Relaxed structures: P21/m TaSe3(10-1) on Imm2 Cu2SnTe3(010)

3 cells of TaSe3(10-1) on 5 of Cu2SnTe3(010), with [010] along [201]; the film is strained by +2.1% and −0.1% in the plane and −0.7% along its normal. The learned potential PET-MAD placed the film on the substrate, for up to three pairs of terminations. DFT then relaxed up to 6 Å on each side of the interface, with the rest of the substrate held and the rest of the film rigid, and the same atoms of each slab alone.

The interface (20 Cu, 72 Se, 10 Sn, 24 Ta and 30 Te atoms), relaxed in r2SCAN+rVV10:
156
Lattice="-8.6988 6.0386 0 -4.3494 -12.0772 0 0 0 43.2" pbc="T T F"
Te -6.535 -7.552 7.163
Te -10.884 -1.514 7.163
Te -6.535 -1.514 7.163
Te -2.185 -1.514 7.163
Te -6.535 4.525 7.163
Cu -8.708 -6.494 7.872
Cu -4.359 -6.494 7.872
Cu -8.708 -0.455 7.872
Cu -4.359 -0.455 7.872
Cu -8.708 5.583 7.872
Te -4.356 -10.711 9.612
Sn -6.532 -8.874 9.567
Te -8.706 -4.673 9.612
Te -4.356 -4.673 9.612
Sn -10.881 -2.836 9.567
Sn -6.532 -2.836 9.567
Sn -2.182 -2.836 9.567
Te -8.706 1.366 9.612
Te -4.356 1.366 9.612
Sn -6.532 3.203 9.567
Cu -4.349 -12.073 11.799
Cu -8.698 -6.034 11.799
Cu -4.349 -6.034 11.799
Cu -8.698 0.004 11.799
Cu -4.349 0.004 11.799
Te -10.873 -7.374 11.918
Te -6.524 -7.374 11.918
Te -10.873 -1.336 11.918
Te -6.524 -1.336 11.918
Te -2.175 -1.336 11.918
Te -8.684 -4.337 13.675
Te -4.353 -4.339 13.701
Te -8.716 1.675 13.74
Te -4.348 1.679 13.743
Te -4.324 -10.417 13.751
Cu -6.503 -9.083 13.825
Cu -10.864 -3.014 13.849
Cu -6.535 3.006 13.834
Cu -6.518 -2.996 13.858
Cu -2.176 -3.003 13.856
Sn -8.657 -5.951 15.923
Te -6.472 -7.767 16.028
Sn -4.322 -5.884 16.006
Te -10.836 -1.662 16.039
Te -6.508 -1.606 16.028
Te -2.161 -1.626 16.033
Te -6.526 4.343 16.028
Sn -4.319 -11.873 16.142
Sn -8.689 0.229 16.129
Sn -4.329 0.236 16.139
Cu -6.532 -3.466 17.687
Cu -10.937 -3.465 17.778
Cu -2.142 -3.436 17.764
Cu -6.5 2.586 17.832
Cu -6.528 -9.513 17.851
Te -8.717 -4.548 18.246
Te -4.347 -4.489 18.351
Te -8.693 1.564 18.541
Te -4.359 -10.57 18.573
Te -4.35 1.518 18.577
Se -3.91 -7.489 21.036
Se -6.809 -5.513 21.083
Se -9.752 -3.506 21.106
Se -2.426 -5.401 21.486
Se -5.316 -3.385 21.506
Se -8.221 -1.384 21.472
Se -6.693 0.708 22.146
Se -3.786 -1.296 22.153
Se -9.588 2.729 22.153
Ta -4.787 -5.695 22.708
Ta -7.69 -3.689 22.699
Ta -10.59 -1.657 22.699
Se -6.392 -7.933 23.106
Se -9.292 -5.923 23.109
Se -12.199 -3.9 23.107
Se -2.221 0.895 23.172
Se -5.12 2.903 23.166
Se -8.015 4.928 23.181
Ta -1.824 -1.596 23.93
Ta -4.731 0.413 23.928
Ta -7.629 2.429 23.925
Se -3.484 -3.894 24.311
Se -6.385 -1.883 24.309
Se -9.281 0.132 24.308
Se -3.612 -7.097 24.625
Se -6.512 -5.08 24.628
Se -9.415 -3.064 24.622
Ta -5.295 -9.414 25.016
Ta -8.192 -7.402 25.014
Ta -11.093 -5.386 25.013
Se -3.621 -1.068 25.827
Se -0.561 0.157 25.758
Se -6.521 0.943 25.824
Se -3.462 2.167 25.754
Se -9.418 2.956 25.828
Se -6.358 4.181 25.754
Ta -2.304 -5.292 26.216
Ta -5.203 -3.279 26.216
Ta -8.103 -1.266 26.216
Se -6.221 -7.674 26.753
Se -9.121 -5.661 26.753
Se -12.021 -3.648 26.753
Se -4.651 -5.524 27.48
Se -7.551 -3.511 27.48
Se -10.45 -1.498 27.48
Se -3.21 -3.563 27.931
Se -6.11 -1.55 27.931
Se -9.009 0.463 27.931
Se -2.826 0.091 29.111
Se -5.726 2.104 29.111
Se -8.625 4.117 29.111
Se -5.741 -10.033 29.564
Se -8.641 -8.02 29.564
Se -11.54 -6.007 29.564
Se -4.167 -7.87 30.299
Se -7.067 -5.857 30.299
Se -9.966 -3.844 30.299
Ta -0.841 -0.201 30.833
Ta -3.74 1.812 30.833
Ta -6.64 3.825 30.833
Se -2.424 -2.407 31.226
Se -5.323 -0.394 31.226
Se -8.223 1.619 31.226
Se -2.583 -5.648 31.287
Se -5.483 -3.635 31.287
Se -8.383 -1.622 31.287
Ta -5.102 -6.14 32.027
Ta -8.001 -4.127 32.027
Ta -10.901 -2.115 32.027
Se -3.879 -10.472 32.415
Se -6.779 -8.459 32.415
Se -9.678 -6.446 32.415
Se -2.56 0.413 32.743
Se -5.46 2.426 32.743
Se -8.359 4.439 32.743
Ta -4.234 -1.897 33.122
Ta -7.133 0.115 33.122
Ta -10.033 2.128 33.122
Se -3.848 -4.404 33.849
Se -6.748 -2.391 33.849
Se -9.647 -0.378 33.849
Se -4.005 -7.639 33.932
Se -6.905 -5.626 33.932
Se -9.804 -3.613 33.932
Ta -5.602 -9.858 34.327
Ta -8.501 -7.846 34.327
Ta -11.401 -5.833 34.327
Se -2.273 -2.197 34.86
Se -5.173 -0.185 34.86
Se -8.072 1.828 34.86
Se -0.696 -0.048 35.599
Se -3.596 1.965 35.599
Se -6.495 3.978 35.599
Se -6.514 -8.1 36.04
Se -9.414 -6.087 36.04
Se -12.313 -4.074 36.04

The strained slab of P21/m TaSe3(10-1) alone (72 Se and 24 Ta atoms), relaxed in r2SCAN+rVV10:
96
Lattice="-8.6988 6.0386 0 -4.3494 -12.0772 0 0 0 28.8" pbc="T T F"
Se -3.899 -7.522 6.915
Se -6.798 -5.509 6.915
Se -9.698 -3.496 6.915
Se -2.419 -5.434 7.353
Se -5.318 -3.421 7.353
Se -8.218 -1.408 7.353
Se -3.785 -1.32 8.056
Se -6.684 0.693 8.056
Se -9.584 2.705 8.056
Ta -4.783 -5.72 8.564
Ta -7.682 -3.707 8.564
Ta -10.582 -1.695 8.564
Se -6.386 -7.951 8.978
Se -9.286 -5.938 8.978
Se -12.186 -3.925 8.978
Se -2.213 0.877 9.08
Se -5.113 2.89 9.08
Se -8.012 4.903 9.08
Ta -1.824 -1.619 9.818
Ta -4.723 0.394 9.818
Ta -7.623 2.407 9.818
Se -3.483 -3.921 10.186
Se -6.383 -1.908 10.186
Se -9.282 0.105 10.186
Se -3.605 -7.116 10.492
Se -6.504 -5.104 10.492
Se -9.404 -3.091 10.492
Ta -5.283 -9.43 10.889
Ta -8.182 -7.417 10.889
Ta -11.082 -5.404 10.889
Se -0.546 0.144 11.642
Se -3.446 2.157 11.642
Se -6.345 4.17 11.642
Se -3.617 -1.094 11.716
Se -6.517 0.919 11.716
Se -9.416 2.932 11.716
Ta -2.298 -5.313 12.093
Ta -5.197 -3.3 12.093
Ta -8.097 -1.287 12.093
Se -6.215 -7.695 12.631
Se -9.115 -5.682 12.631
Se -12.014 -3.67 12.631
Se -4.645 -5.545 13.357
Se -7.544 -3.533 13.357
Se -10.444 -1.52 13.357
Se -3.204 -3.584 13.809
Se -6.104 -1.572 13.809
Se -9.003 0.441 13.809
Se -2.82 0.07 14.988
Se -5.72 2.082 14.988
Se -8.619 4.095 14.988
Se -5.735 -10.055 15.441
Se -8.635 -8.042 15.441
Se -11.534 -6.029 15.441
Se -4.161 -7.891 16.176
Se -7.061 -5.878 16.176
Se -9.96 -3.866 16.176
Ta -0.834 -0.223 16.71
Ta -3.734 1.79 16.71
Ta -6.634 3.803 16.71
Se -2.417 -2.428 17.103
Se -5.317 -0.416 17.103
Se -8.217 1.597 17.103
Se -2.577 -5.67 17.165
Se -5.477 -3.657 17.165
Se -8.377 -1.644 17.165
Ta -5.095 -6.162 17.904
Ta -7.995 -4.149 17.904
Ta -10.895 -2.136 17.904
Se -3.873 -10.494 18.292
Se -6.772 -8.481 18.292
Se -9.672 -6.468 18.292
Se -2.554 0.392 18.621
Se -5.454 2.405 18.621
Se -8.353 4.417 18.621
Ta -4.228 -1.919 18.999
Ta -7.127 0.094 18.999
Ta -10.027 2.107 18.999
Se -3.842 -4.425 19.727
Se -6.742 -2.413 19.727
Se -9.641 -0.4 19.727
Se -3.999 -7.661 19.809
Se -6.898 -5.648 19.809
Se -9.798 -3.635 19.809
Ta -5.596 -9.88 20.204
Ta -8.495 -7.867 20.204
Ta -11.395 -5.854 20.204
Se -2.267 -2.219 20.737
Se -5.166 -0.206 20.737
Se -8.066 1.807 20.737
Se -0.69 -0.07 21.476
Se -3.589 1.943 21.476
Se -6.489 3.956 21.476
Se -6.508 -8.122 21.917
Se -9.408 -6.109 21.917
Se -12.307 -4.096 21.917
